Relaxed structures from a DFT study of Mn on Mo's site in free-standing monolayer 2H-MoSe2

They can include metastable forms and reference structures, such as a clean host or a free molecule. Learned potentials proposed many of the starting structures, and made any amorphous part.

A slab (MnMo35Se72, charge -1, net moment 4 μB), relaxed in HSE06:
108
Lattice="19.6876 0 0 -9.8438 17.05 0 0 0 19" pbc="T T F"
Se 3.299 1.907 7.842
Se 9.848 1.894 7.849
Se 8.208 4.737 7.85
Se 14.769 4.737 7.849
Se -1.641 4.776 7.835
Se -3.28 7.587 7.848
Se 0.003 7.587 7.848
Se 3.28 7.583 7.844
Se 6.564 7.58 7.85
Se 13.127 7.578 7.849
Se -4.915 10.416 7.848
Se -1.639 10.42 7.846
Se 1.635 10.417 7.846
Se 4.912 10.41 7.847
Se -6.529 13.243 7.835
Se 3.262 13.248 7.849
Se 6.523 13.235 7.834
Se -3.271 13.257 7.849
Se -0.004 13.256 7.846
Se -4.899 16.099 7.843
Se -1.635 16.099 7.846
Se 1.625 16.097 7.848
Se 4.866 16.073 7.819
Se -0.002 1.932 7.869
Se 6.573 1.894 7.852
Se 13.128 1.89 7.852
Se 16.431 1.892 7.874
Se 1.65 4.746 7.852
Se 4.927 4.744 7.851
Se 11.488 4.735 7.851
Se 9.846 7.579 7.851
Se 8.202 10.422 7.852
Se 11.487 10.421 7.851
Se 9.846 13.277 7.87
Se -8.162 16.085 7.861
Se 8.15 16.077 7.878
Mo 3.352 0.036 9.501
Mo 4.935 2.848 9.5
Mo 8.212 2.843 9.499
Mo 11.487 2.838 9.499
Mo 14.765 2.845 9.499
Mo -1.623 2.923 9.5
Mo 1.695 2.861 9.5
Mo -3.282 5.701 9.499
Mo -0.003 5.701 9.499
Mo 3.286 5.704 9.499
Mo 6.57 5.688 9.499
Mo 9.847 5.684 9.499
Mo 13.129 5.685 9.499
Mo -4.92 8.527 9.499
Mo -1.638 8.533 9.499
Mo 1.642 8.53 9.499
Mo 4.918 8.524 9.499
Mo 8.203 8.527 9.499
Mo 11.488 8.526 9.499
Mo -6.551 11.36 9.5
Mo -3.274 11.363 9.499
Mo -0.002 11.365 9.499
Mo 3.271 11.357 9.499
Mo 6.545 11.356 9.5
Mo 9.846 11.364 9.5
Mo -8.131 14.177 9.501
Mo -4.908 14.198 9.5
Mo -1.634 14.206 9.499
Mo 1.628 14.202 9.499
Mo 4.896 14.194 9.5
Mo 8.128 14.155 9.501
Mn 9.875 16.782 9.503
Mo -3.264 17.041 9.5
Mo -0.004 17.047 9.499
Mo 3.262 17.036 9.5
Mo 6.435 17.013 9.5
Se -0.002 1.932 11.131
Se 6.573 1.894 11.147
Se 9.848 1.894 11.149
Se 13.128 1.89 11.147
Se 16.431 1.892 11.126
Se 1.65 4.747 11.147
Se 4.927 4.745 11.147
Se 8.208 4.738 11.149
Se 11.488 4.735 11.147
Se 14.77 4.737 11.149
Se -3.28 7.587 11.15
Se 0.003 7.587 11.15
Se 6.564 7.58 11.148
Se 9.846 7.579 11.147
Se 13.128 7.578 11.149
Se -4.914 10.416 11.15
Se 8.202 10.421 11.147
Se 11.487 10.42 11.149
Se 3.261 13.247 11.149
Se -3.27 13.257 11.15
Se 9.845 13.276 11.131
Se -8.16 16.084 11.143
Se 8.149 16.076 11.125
Se 3.299 1.908 11.158
Se -1.641 4.777 11.164
Se 3.28 7.583 11.153
Se -1.638 10.42 11.152
Se 1.635 10.417 11.151
Se 4.911 10.41 11.151
Se -6.528 13.242 11.166
Se 6.522 13.235 11.166
Se -0.004 13.256 11.152
Se -4.898 16.099 11.157
Se -1.635 16.099 11.153
Se 1.624 16.097 11.151
Se 4.865 16.073 11.181

A slab (MnMo35Se72, charge -2, net moment 3 μB), relaxed in r2SCAN+rVV10:
108
Lattice="19.822 0 0 -9.911 17.1663 0 0 0 19" pbc="T T F"
Se 3.308 1.909 7.847
Se 6.608 1.9 7.848
Se 9.91 1.902 7.844
Se 13.213 1.9 7.847
Se 16.514 1.909 7.845
Se -1.647 4.785 7.827
Se 1.647 4.785 7.828
Se 4.95 4.772 7.849
Se 8.256 4.766 7.847
Se 11.565 4.766 7.846
Se 14.871 4.772 7.847
Se -3.3 7.635 7.842
Se 0 7.636 7.846
Se 3.3 7.635 7.843
Se 6.603 7.631 7.845
Se 9.911 7.631 7.847
Se 13.218 7.631 7.845
Se -4.949 10.49 7.842
Se -1.649 10.491 7.841
Se 1.648 10.491 7.841
Se 4.948 10.489 7.842
Se 8.253 10.492 7.848
Se 11.569 10.492 7.848
Se -6.591 13.346 7.828
Se -3.298 13.347 7.846
Se -0.001 13.347 7.841
Se 3.297 13.347 7.845
Se 6.59 13.346 7.826
Se 9.911 13.345 7.846
Se -4.943 16.199 7.828
Se -1.649 16.206 7.842
Se 1.647 16.205 7.841
Se 4.942 16.199 7.825
Se 0 1.873 7.914
Se -8.288 16.229 7.914
Se 8.288 16.229 7.913
Mn 0 -0.001 9.5
Mo 3.377 0.009 9.501
Mo 16.444 0.008 9.499
Mo 1.697 2.919 9.501
Mo 4.959 2.862 9.502
Mo 8.261 2.856 9.501
Mo 11.561 2.856 9.5
Mo 14.862 2.862 9.499
Mo 18.125 2.919 9.5
Mo -3.291 5.735 9.5
Mo 0 5.73 9.501
Mo 3.29 5.735 9.501
Mo 6.604 5.725 9.501
Mo 9.911 5.721 9.5
Mo 13.217 5.725 9.5
Mo -4.95 8.586 9.5
Mo -1.652 8.591 9.5
Mo 1.651 8.591 9.501
Mo 4.95 8.586 9.501
Mo 8.254 8.583 9.501
Mo 11.567 8.583 9.5
Mo -6.589 11.448 9.501
Mo -3.297 11.439 9.5
Mo 0 11.443 9.5
Mo 3.296 11.439 9.5
Mo 6.588 11.448 9.5
Mo 9.911 11.439 9.5
Mo 8.231 14.236 9.5
Mo 11.59 14.236 9.501
Mo -4.948 14.3 9.501
Mo -1.645 14.3 9.5
Mo 1.644 14.3 9.499
Mo 4.948 14.3 9.499
Mo -3.299 17.147 9.501
Mo 3.298 17.147 9.499
Mo 0 17.159 9.5
Se -0.001 1.872 11.087
Se -8.289 16.229 11.088
Se 8.288 16.229 11.086
Se 3.308 1.909 11.156
Se 6.608 1.9 11.154
Se 9.911 1.902 11.156
Se 13.213 1.9 11.152
Se 16.513 1.909 11.154
Se -1.648 4.785 11.174
Se 1.647 4.785 11.174
Se 4.95 4.772 11.154
Se 8.257 4.766 11.154
Se 11.565 4.766 11.153
Se 14.871 4.771 11.152
Se -3.301 7.635 11.158
Se 0 7.636 11.155
Se 3.3 7.635 11.159
Se 6.603 7.631 11.156
Se 9.911 7.631 11.154
Se 13.218 7.63 11.156
Se -4.949 10.49 11.159
Se -1.649 10.492 11.16
Se 1.648 10.492 11.159
Se 4.948 10.49 11.158
Se 8.252 10.492 11.153
Se 11.569 10.492 11.153
Se -6.591 13.346 11.174
Se -3.297 13.347 11.155
Se 0 13.347 11.159
Se 3.297 13.347 11.154
Se 6.59 13.346 11.173
Se 9.91 13.345 11.155
Se -4.943 16.199 11.175
Se -1.648 16.205 11.158
Se 1.648 16.206 11.157
Se 4.942 16.199 11.172

A slab (MnMo35Se72, charge -2, net moment 3 μB), relaxed in r2SCAN+rVV10:
108
Lattice="19.822 0 0 -9.911 17.1663 0 0 0 19" pbc="T T F"
Se 3.308 1.907 7.845
Se 6.609 1.898 7.847
Se 9.911 1.9 7.845
Se 13.214 1.898 7.848
Se 16.514 1.907 7.846
Se -1.647 4.783 7.826
Se 1.647 4.783 7.826
Se 4.95 4.77 7.847
Se 8.257 4.764 7.846
Se 11.566 4.764 7.847
Se 14.872 4.77 7.848
Se -3.3 7.633 7.842
Se 0 7.635 7.846
Se 3.3 7.633 7.842
Se 6.604 7.629 7.844
Se 9.911 7.629 7.847
Se 13.219 7.629 7.845
Se -4.948 10.488 7.842
Se -1.649 10.49 7.841
Se 1.649 10.49 7.841
Se 4.948 10.488 7.842
Se 8.253 10.49 7.848
Se 11.569 10.49 7.848
Se -6.59 13.344 7.827
Se -3.297 13.345 7.846
Se 0 13.345 7.841
Se 3.297 13.345 7.846
Se 6.59 13.344 7.827
Se 9.911 13.343 7.845
Se -4.942 16.197 7.826
Se -1.648 16.204 7.842
Se 1.648 16.204 7.842
Se 4.943 16.197 7.827
Se 0 1.871 7.913
Se -8.288 16.226 7.912
Se 8.288 16.226 7.913
Mo 3.377 0.007 9.499
Mo 16.445 0.006 9.5
Mo 1.697 2.918 9.499
Mo 4.959 2.861 9.5
Mo 8.261 2.854 9.5
Mo 11.561 2.854 9.5
Mo 14.863 2.86 9.5
Mo 18.125 2.918 9.5
Mo -3.29 5.733 9.5
Mo 0 5.728 9.5
Mo 3.291 5.733 9.5
Mo 6.605 5.723 9.5
Mo 9.911 5.719 9.5
Mo 13.218 5.723 9.5
Mo -4.95 8.584 9.5
Mo -1.652 8.589 9.5
Mo 1.652 8.589 9.5
Mo 4.95 8.584 9.5
Mo 8.255 8.581 9.5
Mo 11.568 8.581 9.5
Mo -6.589 11.446 9.5
Mo -3.296 11.438 9.5
Mo 0 11.442 9.5
Mo 3.296 11.437 9.5
Mo 6.589 11.446 9.5
Mo 9.911 11.436 9.5
Mo 8.232 14.234 9.5
Mo 11.59 14.234 9.5
Mo -4.948 14.298 9.5
Mo -1.645 14.298 9.5
Mo 1.645 14.298 9.5
Mo 4.948 14.298 9.5
Mo -3.298 17.145 9.5
Mo 3.298 17.145 9.5
Mn -9.911 17.163 9.5
Mo 0 17.157 9.5
Se 0 1.87 11.086
Se -8.289 16.227 11.086
Se 8.289 16.227 11.087
Se 3.308 1.907 11.154
Se 6.608 1.898 11.152
Se 9.911 1.9 11.156
Se 13.214 1.898 11.153
Se 16.514 1.907 11.154
Se -1.647 4.783 11.173
Se 1.647 4.783 11.173
Se 4.95 4.77 11.152
Se 8.257 4.764 11.153
Se 11.565 4.764 11.154
Se 14.872 4.77 11.153
Se -3.3 7.633 11.158
Se 0 7.634 11.154
Se 3.3 7.633 11.158
Se 6.604 7.629 11.156
Se 9.911 7.629 11.154
Se 13.219 7.629 11.156
Se -4.948 10.488 11.158
Se -1.649 10.49 11.159
Se 1.649 10.49 11.159
Se 4.948 10.488 11.158
Se 8.253 10.49 11.153
Se 11.569 10.49 11.153
Se -6.59 13.344 11.173
Se -3.297 13.345 11.155
Se 0 13.345 11.159
Se 3.297 13.345 11.155
Se 6.59 13.344 11.173
Se 9.911 13.343 11.155
Se -4.943 16.197 11.173
Se -1.648 16.204 11.158
Se 1.648 16.204 11.158
Se 4.943 16.197 11.174

A slab (MnMo35Se72, charge -2, net moment 5 μB), relaxed in r2SCAN+rVV10:
108
Lattice="19.822 0 0 -9.911 17.1663 0 0 0 19" pbc="T T F"
Se 3.317 1.915 7.846
Se 6.617 1.907 7.846
Se 9.921 1.904 7.844
Se 13.232 1.896 7.845
Se -1.641 4.838 7.799
Se 1.659 4.801 7.831
Se 4.958 4.777 7.848
Se 8.267 4.769 7.845
Se 11.577 4.763 7.847
Se 14.886 4.757 7.847
Se -3.304 7.644 7.844
Se 3.304 7.641 7.839
Se 6.609 7.632 7.845
Se 9.917 7.63 7.845
Se 13.222 7.626 7.843
Se 0.004 7.652 7.843
Se -4.952 10.493 7.84
Se -1.654 10.496 7.839
Se 1.643 10.493 7.839
Se 4.942 10.485 7.837
Se 8.254 10.492 7.847
Se 11.567 10.491 7.846
Se -6.595 13.346 7.836
Se -3.3 13.349 7.842
Se -0.008 13.347 7.839
Se 3.282 13.334 7.841
Se 6.581 13.331 7.837
Se 9.906 13.351 7.844
Se -8.23 16.201 7.84
Se -4.938 16.207 7.835
Se -1.65 16.208 7.84
Se 1.636 16.202 7.842
Se 4.894 16.17 7.807
Se 0.008 1.92 7.893
Se 16.576 1.868 7.891
Se 8.224 16.191 7.88
Mo 3.365 0.007 9.501
Mn 0.275 0.064 9.501
Mo 1.706 2.932 9.501
Mo 4.968 2.867 9.5
Mo 8.272 2.86 9.5
Mo 11.576 2.851 9.499
Mo 14.879 2.85 9.5
Mo -1.629 3.02 9.5
Mo -3.288 5.74 9.5
Mo 3.301 5.748 9.5
Mo 6.614 5.726 9.5
Mo 9.921 5.721 9.499
Mo 13.232 5.719 9.499
Mo 0 5.751 9.5
Mo -4.954 8.59 9.499
Mo -1.651 8.599 9.499
Mo 1.654 8.597 9.5
Mo 4.951 8.586 9.499
Mo 8.262 8.582 9.499
Mo 11.571 8.58 9.499
Mo -6.593 11.444 9.499
Mo -3.3 11.443 9.499
Mo -0.007 11.445 9.499
Mo 3.289 11.433 9.499
Mo 6.578 11.429 9.499
Mo 9.911 11.441 9.499
Mo 8.229 14.239 9.5
Mo -4.945 14.302 9.5
Mo -1.65 14.301 9.499
Mo 1.635 14.293 9.499
Mo 4.92 14.289 9.499
Mo 11.58 14.253 9.5
Mo 3.284 17.145 9.5
Mo 6.497 17.054 9.5
Mo -3.291 17.157 9.5
Mo -0.005 17.161 9.499
Se 0.007 1.921 11.109
Se 16.576 1.868 11.109
Se 8.225 16.192 11.119
Se 3.318 1.915 11.155
Se 6.617 1.907 11.154
Se 9.921 1.904 11.155
Se 13.232 1.896 11.154
Se -1.642 4.838 11.201
Se 1.659 4.802 11.17
Se 4.959 4.777 11.152
Se 8.267 4.769 11.154
Se 11.577 4.763 11.151
Se 14.886 4.757 11.152
Se -3.304 7.644 11.155
Se 3.304 7.642 11.16
Se 6.61 7.633 11.154
Se 9.917 7.63 11.154
Se 13.222 7.626 11.155
Se 0.004 7.652 11.156
Se -4.952 10.493 11.159
Se -1.654 10.496 11.16
Se 1.642 10.494 11.16
Se 4.942 10.485 11.161
Se 8.254 10.491 11.152
Se 11.567 10.491 11.152
Se -6.595 13.346 11.164
Se -3.3 13.349 11.156
Se -0.008 13.347 11.16
Se 3.282 13.334 11.158
Se 6.581 13.331 11.162
Se 9.906 13.351 11.156
Se -8.229 16.2 11.162
Se -4.937 16.207 11.165
Se -1.65 16.207 11.159
Se 1.636 16.202 11.157
Se 4.894 16.17 11.192

A slab (MnMo35Se72, charge -2, net moment 3 μB), relaxed in HSE06:
108
Lattice="19.6876 0 0 -9.8438 17.05 0 0 0 19" pbc="T T F"
Se -1.638 4.757 7.834
Se 1.638 4.757 7.834
Se -3.278 7.586 7.849
Se 3.278 7.585 7.849
Se -4.914 10.418 7.849
Se -1.637 10.421 7.848
Se 1.637 10.421 7.848
Se 4.913 10.418 7.849
Se -6.543 13.253 7.834
Se 0 13.257 7.848
Se 6.542 13.252 7.833
Se -4.904 16.09 7.834
Se -1.635 16.096 7.849
Se 1.635 16.096 7.849
Se 4.905 16.089 7.833
Se 0 1.879 7.911
Se 3.291 1.899 7.855
Se 6.567 1.888 7.854
Se 9.844 1.89 7.851
Se 13.122 1.888 7.855
Se 16.399 1.899 7.855
Se 4.918 4.742 7.855
Se 8.202 4.735 7.854
Se 11.487 4.735 7.853
Se 14.77 4.742 7.855
Se 0 7.586 7.853
Se 6.559 7.579 7.851
Se 9.844 7.58 7.854
Se 13.129 7.58 7.851
Se 8.196 10.42 7.855
Se 11.491 10.42 7.855
Se -3.274 13.257 7.853
Se 3.274 13.257 7.853
Se 9.844 13.252 7.855
Se -8.216 16.111 7.912
Se 8.216 16.11 7.911
Mn -0.001 0 9.5
Mo 3.363 0.012 9.5
Mo 16.325 0.011 9.5
Mo 4.931 2.846 9.5
Mo 8.207 2.838 9.5
Mo 11.482 2.838 9.5
Mo 14.758 2.846 9.5
Mo 1.692 2.906 9.5
Mo 17.997 2.906 9.5
Mo -3.271 5.701 9.5
Mo 0 5.693 9.5
Mo 3.27 5.7 9.5
Mo 6.561 5.688 9.5
Mo 9.844 5.683 9.5
Mo 13.127 5.688 9.5
Mo -4.917 8.528 9.5
Mo -1.641 8.534 9.5
Mo 1.641 8.534 9.5
Mo 4.917 8.528 9.5
Mo 8.199 8.524 9.5
Mo 11.489 8.524 9.5
Mo -6.543 11.368 9.5
Mo -3.273 11.362 9.5
Mo 0 11.366 9.5
Mo 3.273 11.362 9.5
Mo 6.542 11.367 9.5
Mo 9.843 11.358 9.5
Mo 8.172 14.132 9.5
Mo 11.515 14.133 9.5
Mo -4.913 14.203 9.5
Mo -1.633 14.204 9.5
Mo 1.633 14.204 9.5
Mo 4.913 14.203 9.5
Mo -3.271 17.032 9.5
Mo 0 17.044 9.5
Mo 3.272 17.032 9.5
Se 0 1.878 11.088
Se 3.291 1.899 11.145
Se 6.567 1.888 11.146
Se 9.844 1.89 11.149
Se 13.122 1.888 11.145
Se 16.398 1.899 11.145
Se 4.918 4.742 11.146
Se 8.202 4.735 11.146
Se 11.487 4.735 11.146
Se 14.77 4.742 11.145
Se 0 7.586 11.147
Se 6.559 7.579 11.149
Se 9.844 7.58 11.146
Se 13.129 7.58 11.149
Se 8.195 10.42 11.145
Se 11.491 10.42 11.146
Se -3.274 13.257 11.148
Se 3.274 13.257 11.147
Se 9.844 13.251 11.145
Se -8.217 16.112 11.087
Se 8.217 16.11 11.089
Se -1.638 4.757 11.167
Se 1.638 4.757 11.167
Se -3.278 7.586 11.151
Se 3.278 7.585 11.151
Se -4.914 10.418 11.151
Se -1.637 10.421 11.152
Se 1.637 10.421 11.152
Se 4.913 10.418 11.151
Se -6.543 13.253 11.167
Se 0 13.257 11.152
Se 6.543 13.252 11.167
Se -4.904 16.09 11.167
Se -1.635 16.096 11.151
Se 1.635 16.096 11.151
Se 4.905 16.089 11.167

A slab (MnMo35Se72, charge -2, net moment 5 μB), relaxed in HSE06:
108
Lattice="19.6876 0 0 -9.8438 17.05 0 0 0 19" pbc="T T F"
Se -1.631 4.811 7.803
Se 1.648 4.776 7.835
Se 3.281 7.591 7.846
Se -4.917 10.42 7.848
Se -1.643 10.425 7.846
Se 1.63 10.422 7.846
Se 4.905 10.411 7.845
Se 3.254 13.241 7.848
Se 6.523 13.232 7.84
Se -6.541 13.251 7.839
Se -3.275 13.257 7.85
Se -0.009 13.255 7.846
Se -8.154 16.087 7.839
Se -4.893 16.095 7.839
Se -1.636 16.098 7.847
Se 1.621 16.092 7.849
Se 4.848 16.057 7.812
Se 0.009 1.918 7.895
Se 3.3 1.904 7.857
Se 6.576 1.895 7.853
Se 9.854 1.893 7.851
Se 13.14 1.884 7.853
Se 16.461 1.854 7.904
Se 4.926 4.747 7.855
Se 8.211 4.738 7.853
Se 11.498 4.733 7.855
Se 14.784 4.727 7.854
Se -3.282 7.594 7.851
Se 0.003 7.602 7.85
Se 6.565 7.582 7.852
Se 9.85 7.58 7.853
Se 13.132 7.576 7.851
Se 8.197 10.422 7.855
Se 11.489 10.422 7.854
Se 9.838 13.266 7.86
Se 8.141 16.07 7.877
Mn 0.254 0.046 9.501
Mo 3.361 0.004 9.5
Mo 8.217 2.843 9.5
Mo 11.496 2.834 9.5
Mo 14.773 2.835 9.5
Mo 1.699 2.925 9.5
Mo 4.94 2.851 9.5
Mo -1.619 3.011 9.5
Mo -3.267 5.704 9.5
Mo -0.001 5.717 9.5
Mo 3.28 5.712 9.5
Mo 6.57 5.69 9.5
Mo 9.853 5.684 9.5
Mo 13.141 5.683 9.5
Mo -4.921 8.532 9.5
Mo -1.64 8.542 9.5
Mo 1.642 8.54 9.5
Mo 4.917 8.527 9.5
Mo 8.205 8.525 9.5
Mo 11.493 8.523 9.5
Mo 6.529 11.348 9.5
Mo -6.545 11.365 9.5
Mo -3.277 11.365 9.5
Mo -0.008 11.367 9.5
Mo 3.263 11.354 9.5
Mo 9.844 11.363 9.5
Mo 8.148 14.136 9.5
Mo -8.164 14.155 9.5
Mo -4.906 14.204 9.5
Mo -1.637 14.205 9.5
Mo 1.62 14.195 9.5
Mo 4.877 14.188 9.5
Mo 6.434 16.933 9.5
Mo -3.263 17.041 9.5
Mo -0.006 17.046 9.5
Mo 3.255 17.029 9.5
Se 0.009 1.918 11.104
Se 3.3 1.904 11.143
Se 6.576 1.895 11.147
Se 9.854 1.893 11.149
Se 13.14 1.884 11.148
Se 16.461 1.854 11.096
Se 4.926 4.747 11.145
Se 8.211 4.738 11.147
Se 11.497 4.733 11.145
Se 14.784 4.727 11.146
Se -3.282 7.594 11.149
Se 0.003 7.602 11.15
Se 6.565 7.582 11.148
Se 9.85 7.58 11.147
Se 13.132 7.576 11.149
Se 8.197 10.422 11.145
Se 11.489 10.422 11.146
Se 9.838 13.266 11.141
Se 8.141 16.07 11.123
Se -1.631 4.811 11.197
Se 1.648 4.776 11.164
Se 3.281 7.591 11.154
Se -4.917 10.42 11.152
Se -1.643 10.425 11.154
Se 1.63 10.422 11.154
Se 4.905 10.411 11.155
Se 3.254 13.241 11.152
Se 6.523 13.232 11.16
Se -6.541 13.251 11.161
Se -3.275 13.257 11.151
Se -0.009 13.255 11.154
Se -8.154 16.087 11.162
Se -4.893 16.095 11.161
Se -1.636 16.098 11.153
Se 1.621 16.092 11.151
Se 4.848 16.057 11.188

A slab (MnMo35Se72, charge -2, net moment 3 μB), relaxed in HSE06:
108
Lattice="19.6876 0 0 -9.8438 17.05 0 0 0 19" pbc="T T F"
Se -1.63 4.757 7.835
Se 1.652 4.769 7.834
Se 3.28 7.587 7.848
Se -1.643 10.416 7.848
Se 1.629 10.416 7.847
Se 4.903 10.409 7.847
Se 3.256 13.244 7.849
Se 6.513 13.227 7.833
Se -6.538 13.257 7.836
Se -0.008 13.25 7.847
Se -4.887 16.093 7.835
Se -1.632 16.095 7.848
Se 1.624 16.089 7.847
Se 4.869 16.073 7.832
Se 0.035 1.924 7.858
Se 3.305 1.906 7.862
Se 6.578 1.893 7.854
Se 9.853 1.891 7.852
Se 13.131 1.883 7.854
Se 16.426 1.867 7.869
Se 4.93 4.748 7.854
Se 8.212 4.739 7.854
Se 11.494 4.735 7.854
Se 14.778 4.727 7.855
Se -3.28 7.579 7.851
Se 0 7.586 7.851
Se 6.566 7.584 7.852
Se 9.849 7.584 7.854
Se 13.13 7.578 7.852
Se -4.918 10.417 7.851
Se 8.197 10.427 7.854
Se 11.484 10.431 7.855
Se -3.273 13.254 7.851
Se 9.832 13.288 7.868
Se -8.159 16.115 7.857
Se 8.154 16.073 7.882
Mo 3.377 0.005 9.5
Mn 0.213 0.12 9.501
Mo 8.217 2.842 9.5
Mo 11.492 2.837 9.5
Mo 14.77 2.832 9.5
Mo -1.646 2.905 9.5
Mo 1.696 2.92 9.5
Mo 4.945 2.853 9.5
Mo -3.269 5.69 9.5
Mo 0.008 5.699 9.5
Mo 3.282 5.706 9.5
Mo 6.572 5.693 9.5
Mo 9.853 5.687 9.5
Mo 13.135 5.684 9.5
Mo -4.918 8.525 9.5
Mo -1.642 8.53 9.5
Mo 1.639 8.531 9.5
Mo 4.916 8.525 9.5
Mo 8.205 8.531 9.5
Mo 11.492 8.53 9.5
Mo 6.53 11.349 9.5
Mo -6.549 11.371 9.5
Mo -3.276 11.361 9.5
Mo -0.007 11.361 9.501
Mo 3.262 11.354 9.5
Mo 9.839 11.372 9.5
Mo -8.151 14.169 9.5
Mo -4.903 14.205 9.5
Mo -1.635 14.201 9.5
Mo 1.622 14.195 9.5
Mo 4.884 14.185 9.5
Mo 8.115 14.156 9.5
Mo -3.26 17.037 9.5
Mo -0.001 17.042 9.5
Mo 3.251 17.027 9.5
Mo 6.474 16.995 9.5
Se 0.035 1.924 11.143
Se 3.305 1.906 11.139
Se 6.578 1.893 11.147
Se 9.853 1.891 11.149
Se 13.131 1.883 11.146
Se 16.426 1.867 11.131
Se 4.93 4.748 11.147
Se 8.212 4.739 11.147
Se 11.494 4.735 11.147
Se 14.778 4.727 11.146
Se 0 7.586 11.15
Se 6.566 7.584 11.149
Se 9.849 7.584 11.147
Se 13.13 7.578 11.149
Se 8.197 10.427 11.147
Se 11.484 10.431 11.146
Se -3.273 13.254 11.15
Se 9.832 13.288 11.132
Se -8.158 16.115 11.144
Se 8.156 16.074 11.115
Se -1.63 4.757 11.165
Se 1.652 4.769 11.166
Se -3.28 7.579 11.15
Se 3.28 7.587 11.153
Se -4.918 10.417 11.15
Se -1.643 10.416 11.153
Se 1.629 10.416 11.154
Se 4.903 10.409 11.154
Se 3.256 13.245 11.152
Se 6.513 13.228 11.167
Se -6.538 13.257 11.165
Se -0.008 13.25 11.154
Se -4.887 16.093 11.166
Se -1.632 16.095 11.153
Se 1.624 16.089 11.154
Se 4.869 16.073 11.168

A slab (MnMo35Se72, charge +1), relaxed in HSE06:
108
Lattice="19.6876 0 0 -9.8438 17.05 0 0 0 19" pbc="T T F"
Se 3.279 1.893 7.838
Se 6.56 1.894 7.848
Se 9.843 1.894 7.85
Se 16.404 1.893 7.842
Se -1.639 4.725 7.847
Se 1.635 4.725 7.846
Se 4.921 4.734 7.847
Se 8.202 4.735 7.849
Se 14.763 4.733 7.85
Se 3.281 7.573 7.85
Se 6.563 7.576 7.849
Se 9.842 7.577 7.85
Se 13.122 7.576 7.849
Se -6.571 13.268 7.848
Se 6.568 13.269 7.85
Se 9.842 13.26 7.842
Se -4.934 16.102 7.847
Se -0.002 1.81 7.913
Se 13.125 1.894 7.851
Se 11.483 4.735 7.85
Se -3.284 7.572 7.851
Se -0.001 7.573 7.85
Se -4.928 10.42 7.852
Se -1.643 10.418 7.851
Se 1.642 10.418 7.851
Se 4.926 10.421 7.852
Se 8.203 10.419 7.85
Se 11.481 10.419 7.85
Se -3.286 13.262 7.851
Se -0.001 13.263 7.852
Se 3.284 13.263 7.853
Se -8.276 16.142 7.914
Se -1.645 16.105 7.852
Se 1.643 16.105 7.853
Se 4.931 16.103 7.85
Se 8.272 16.142 7.915
Mo 3.27 0.007 9.499
Mo 6.551 0.002 9.5
Mo 9.842 0.002 9.502
Mo 13.134 0.002 9.503
Mo 16.415 0.007 9.502
Mn 19.686 -0.001 9.5
Mo 1.641 2.828 9.498
Mo 4.916 2.838 9.499
Mo 8.2 2.841 9.5
Mo 11.484 2.841 9.502
Mo 14.768 2.838 9.502
Mo 18.044 2.828 9.5
Mo -0.002 5.672 9.499
Mo 3.277 5.672 9.499
Mo 6.561 5.681 9.5
Mo 9.842 5.682 9.501
Mo 13.124 5.681 9.501
Mo 16.407 5.672 9.5
Mo -1.643 8.52 9.5
Mo 1.64 8.52 9.5
Mo 4.923 8.522 9.5
Mo 8.202 8.525 9.501
Mo 11.482 8.524 9.501
Mo 14.761 8.522 9.501
Mo -3.286 11.367 9.501
Mo -0.001 11.366 9.501
Mo 3.284 11.367 9.502
Mo 6.569 11.373 9.502
Mo 9.842 11.37 9.502
Mo 13.116 11.372 9.501
Mo -4.932 14.212 9.5
Mo -1.645 14.21 9.501
Mo 1.643 14.21 9.502
Mo 4.929 14.212 9.503
Mo 8.214 14.212 9.502
Mo 11.471 14.212 9.501
Se -0.001 1.812 11.086
Se -3.283 7.572 11.15
Se -0.001 7.572 11.149
Se 3.281 7.571 11.149
Se -8.276 16.144 11.086
Se 8.274 16.143 11.088
Se 3.279 1.893 11.159
Se 6.559 1.895 11.151
Se 9.842 1.895 11.153
Se 13.125 1.895 11.154
Se 16.406 1.894 11.161
Se -1.637 4.726 11.153
Se 1.635 4.725 11.151
Se 4.92 4.733 11.15
Se 8.201 4.735 11.152
Se 11.482 4.735 11.153
Se 14.764 4.734 11.153
Se 6.562 7.575 11.152
Se 9.842 7.576 11.152
Se 13.122 7.576 11.153
Se -4.928 10.42 11.15
Se -1.643 10.417 11.15
Se 1.641 10.417 11.15
Se 4.925 10.419 11.151
Se 8.203 10.418 11.153
Se 11.482 10.418 11.153
Se -6.57 13.269 11.154
Se -3.286 13.262 11.15
Se -0.001 13.262 11.151
Se 3.284 13.262 11.152
Se 6.568 13.269 11.155
Se 9.843 13.26 11.162
Se -4.935 16.103 11.153
Se -1.646 16.105 11.15
Se 1.643 16.105 11.152
Se 4.932 16.103 11.155
